Relaxed structures: Pnma SnSe(100) on F-43m InSb(111)A

4 cells of SnSe(100) on 4 of InSb(111)A, with [021] along [10-1]; the film is strained by +0.2% and −2.8% in the plane and +0.7% along its normal. The learned potential PET-MAD placed the film on the substrate, for up to three pairs of terminations. DFT then relaxed up to 6 Å on each side of the interface, with the rest of the substrate held and the rest of the film rigid, and the same atoms of each slab alone.

The interface (24 In, 24 Sb, 32 Se and 32 Sn atoms), relaxed in r2SCAN+rVV10:
112
Lattice="9.2313 0 0 -4.6157 7.9946 0 0 0 60.48" pbc="T T F"
In 9.188 0.015 7.672
Sb -2.288 3.994 10.205
Sb 2.289 3.996 10.211
Sb 0.003 7.962 10.207
Sb 4.62 7.984 10.61
In 2.422 1.385 11.268
In 6.815 1.385 11.267
In 4.617 5.19 11.265
In -0.002 5.319 11.254
Sb 2.308 1.332 14.121
Sb 6.923 1.332 14.121
Sb 0 5.33 14.121
Sb 4.616 5.33 14.121
In 0 2.665 15.063
In 4.616 2.665 15.063
In -2.308 6.662 15.063
In 2.308 6.662 15.063
Sb 0 2.665 17.889
Sb 4.616 2.665 17.889
Sb -2.308 6.662 17.889
Sb 2.308 6.662 17.889
In 0 0 18.831
In 4.616 0 18.831
In -2.308 3.997 18.831
In 2.308 3.997 18.831
Sb 0 0 21.658
Sb 4.616 0 21.658
Sb -2.308 3.997 21.658
Sb 2.308 3.997 21.658
In 2.308 1.332 22.6
In 6.923 1.332 22.6
In 0 5.33 22.6
In 4.616 5.33 22.6
Sb 2.279 1.312 25.417
Sb 6.921 1.372 25.412
Sb -0.001 5.348 25.446
Sb 4.601 5.327 25.42
In 4.58 2.653 26.344
In 0.003 2.682 26.398
In -2.329 6.648 26.415
In 2.313 6.708 26.354
Sb 0.022 2.25 29.212
Sb 4.561 2.639 29.222
Sb 2.59 6.864 29.194
Sb -2.724 6.81 29.269
In 2.08 4.136 29.413
In -2.156 4.021 29.588
In -0.067 7.74 29.593
Sn 7.756 0.363 32.183
Sn 0.812 4.363 32.393
Sn 4.277 2.454 32.505
Sn -2.65 6.514 32.492
Se -1.869 3.81 32.584
Se 0.415 7.746 32.564
Se 1.602 1.743 32.727
Se 3.927 5.741 32.673
Se 7.913 0.747 35.032
Se 1.023 4.788 35.081
Se 4.476 2.775 35.253
Se -2.445 6.753 35.267
Sn 3.699 5.435 35.409
Sn 0.206 7.388 35.417
Sn 1.325 1.369 35.469
Sn 7.129 3.323 35.456
Sn 3.649 1.346 38.149
Sn 0.187 3.345 38.149
Sn 5.957 5.343 38.149
Sn 2.495 7.342 38.149
Se 6.301 1.938 38.498
Se 2.839 3.937 38.498
Se -0.623 5.936 38.498
Se -4.085 7.934 38.498
Se 3.415 0.937 40.888
Se -0.047 2.935 40.888
Se 5.723 4.934 40.888
Se 2.261 6.933 40.888
Sn 0.76 0.342 41.239
Sn 6.53 2.341 41.239
Sn 3.068 4.34 41.239
Sn -0.393 6.338 41.239
Sn 7.703 0.375 43.928
Sn 4.241 2.374 43.928
Sn 0.779 4.372 43.928
Sn -2.682 6.371 43.928
Se 1.589 1.786 44.285
Se -1.873 3.785 44.285
Se 3.897 5.784 44.285
Se 0.435 7.782 44.285
Se 7.936 0.788 46.667
Se 4.474 2.787 46.667
Se 1.013 4.785 46.667
Se -2.449 6.784 46.667
Sn 1.358 1.377 47.024
Sn 7.127 3.376 47.024
Sn 3.665 5.375 47.024
Sn 0.204 7.373 47.024
Sn 3.62 1.304 49.767
Sn 0.159 3.303 49.767
Sn 5.928 5.301 49.767
Sn 2.466 7.3 49.767
Se 6.285 1.922 50.075
Se 2.823 3.92 50.075
Se -0.639 5.919 50.075
Se -4.101 7.918 50.075
Se 3.406 0.913 52.473
Se -0.056 2.912 52.473
Se 5.714 4.911 52.473
Se 2.252 6.909 52.473
Sn 0.74 0.295 52.79
Sn 6.509 2.293 52.79
Sn 3.047 4.292 52.79
Sn -0.414 6.29 52.79

The strained slab of Pnma SnSe(100) alone (32 Se and 32 Sn atoms), relaxed in r2SCAN+rVV10:
64
Lattice="9.2313 0 0 -4.6157 7.9946 0 0 0 33.6" pbc="T T F"
Sn 7.75 0.449 6.634
Sn 4.288 2.448 6.634
Sn 0.826 4.446 6.635
Sn -2.636 6.445 6.634
Se 1.62 1.825 6.94
Se -1.842 3.824 6.94
Se 3.928 5.822 6.939
Se 0.466 7.82 6.94
Se 7.965 0.82 9.331
Se 4.503 2.819 9.331
Se 1.042 4.818 9.331
Se -2.42 6.816 9.33
Sn 1.399 1.44 9.656
Sn 7.169 3.438 9.656
Sn 3.707 5.437 9.656
Sn 0.245 7.436 9.656
Sn 3.662 1.355 12.368
Sn 0.2 3.353 12.368
Sn 5.97 5.352 12.368
Sn 2.508 7.351 12.368
Se 6.313 1.947 12.717
Se 2.852 3.946 12.717
Se -0.61 5.944 12.717
Se -4.072 7.943 12.717
Se 3.428 0.945 15.107
Se -0.034 2.944 15.107
Se 5.736 4.943 15.107
Se 2.274 6.941 15.107
Sn 0.773 0.351 15.458
Sn 6.543 2.35 15.458
Sn 3.081 4.348 15.458
Sn -0.381 6.347 15.458
Sn 7.716 0.384 18.147
Sn 4.254 2.382 18.147
Sn 0.792 4.381 18.147
Sn -2.67 6.38 18.147
Se 1.602 1.795 18.505
Se -1.86 3.794 18.505
Se 3.91 5.792 18.505
Se 0.448 7.791 18.505
Se 7.949 0.797 20.886
Se 4.487 2.795 20.886
Se 1.026 4.794 20.886
Se -2.436 6.793 20.886
Sn 1.371 1.386 21.244
Sn 7.14 3.385 21.244
Sn 3.678 5.383 21.244
Sn 0.217 7.382 21.244
Sn 3.633 1.313 23.986
Sn 0.171 3.312 23.986
Sn 5.941 5.31 23.986
Sn 2.479 7.309 23.986
Se 6.298 1.931 24.294
Se 2.836 3.929 24.294
Se -0.626 5.928 24.294
Se -4.088 7.926 24.294
Se 3.419 0.922 26.692
Se -0.043 2.921 26.692
Se 5.727 4.92 26.692
Se 2.265 6.918 26.692
Sn 0.752 0.303 27.009
Sn 6.522 2.302 27.009
Sn 3.06 4.301 27.009
Sn -0.402 6.299 27.009

The interface (24 In, 24 Sb, 32 Se and 32 Sn atoms), relaxed in r2SCAN+rVV10:
112
Lattice="9.2313 0 0 -4.6157 7.9946 0 0 0 57.6" pbc="T T F"
Sb 4.703 0.044 6.939
Sb 9.156 0.042 6.942
Sb 6.927 3.902 6.94
In 2.316 0.722 8.23
In 6.93 1.331 8.236
In -0.515 5.628 8.225
In 5.147 5.63 8.232
Sb 2.31 1.347 10.986
Sb 6.924 1.331 11.05
Sb 0.013 5.321 10.986
Sb 4.603 5.32 10.987
In 0 2.665 11.944
In 4.616 2.665 11.944
In -2.308 6.662 11.944
In 2.308 6.662 11.944
Sb 0 2.665 14.771
Sb 4.616 2.665 14.771
Sb -2.308 6.662 14.771
Sb 2.308 6.662 14.771
In 0 0 15.713
In 4.616 0 15.713
In -2.308 3.997 15.713
In 2.308 3.997 15.713
Sb 0 0 18.539
Sb 4.616 0 18.539
Sb -2.308 3.997 18.539
Sb 2.308 3.997 18.539
In 2.308 1.332 19.482
In 6.923 1.332 19.482
In 0 5.33 19.482
In 4.616 5.33 19.482
Sb 2.308 1.332 22.308
Sb 6.923 1.332 22.308
Sb 0 5.33 22.308
Sb 4.616 5.33 22.308
In 4.609 2.672 23.081
In 2.298 6.672 23.246
In -2.304 6.674 23.265
In 0.002 2.654 23.39
Sb 4.66 2.279 25.817
Sb -2.345 6.598 26.1
Sb 2.11 6.642 26.067
Sb 0.007 2.525 26.352
In 2.502 3.926 26.661
In 6.792 3.891 26.877
In 4.496 7.729 27.135
In -0.15 7.844 27.441
Sb 4.641 3.931 28.763
Sn 5.171 1.21 29.937
Sn -1.448 5.65 30.34
Sn 4.077 7.625 30.286
Sn 1.745 3.436 30.418
Se 2.544 0.694 30.567
Se -0.936 2.82 30.593
Se 1.585 6.511 30.632
Se 5.1 5.204 31.007
Se 5.43 1.747 32.983
Se 4.375 7.952 32.978
Se -1.306 5.88 33.056
Se 1.987 3.705 33.153
Sn 2.482 0.518 33.323
Sn -1.166 2.487 33.334
Sn 1.342 6.438 33.374
Sn 4.608 4.176 33.755
Sn 4.668 0.372 36.096
Sn 1.207 2.371 36.096
Sn -2.255 4.37 36.096
Sn 3.515 6.368 36.096
Se 7.32 0.965 36.445
Se 3.858 2.963 36.445
Se 0.397 4.962 36.445
Se -3.065 6.961 36.445
Se 0.973 1.961 38.835
Se 6.743 3.96 38.835
Se 3.281 5.959 38.835
Se -0.181 7.957 38.835
Sn 7.55 1.367 39.186
Sn 4.088 3.366 39.186
Sn 0.626 5.364 39.186
Sn -2.836 7.363 39.186
Sn 5.261 1.4 41.875
Sn 1.799 3.399 41.875
Sn -1.663 5.397 41.875
Sn 4.107 7.396 41.875
Se 2.609 0.813 42.232
Se -0.853 2.811 42.232
Se 4.917 4.81 42.232
Se 1.455 6.809 42.232
Se 5.494 1.813 44.614
Se 2.032 3.811 44.614
Se -1.43 5.81 44.614
Se 4.34 7.809 44.614
Sn 2.377 0.404 44.971
Sn -1.084 2.402 44.971
Sn 4.685 4.401 44.971
Sn 1.223 6.4 44.971
Sn 4.64 0.331 47.714
Sn 1.178 2.329 47.714
Sn -2.284 4.328 47.714
Sn 3.486 6.326 47.714
Se 7.304 0.948 48.022
Se 3.843 2.947 48.022
Se 0.381 4.945 48.022
Se -3.081 6.944 48.022
Se 0.964 1.938 50.42
Se 6.734 3.937 50.42
Se 3.272 5.936 50.42
Se -0.19 7.934 50.42
Sn 7.529 1.32 50.737
Sn 4.067 3.318 50.737
Sn 0.605 5.317 50.737
Sn -2.857 7.316 50.737
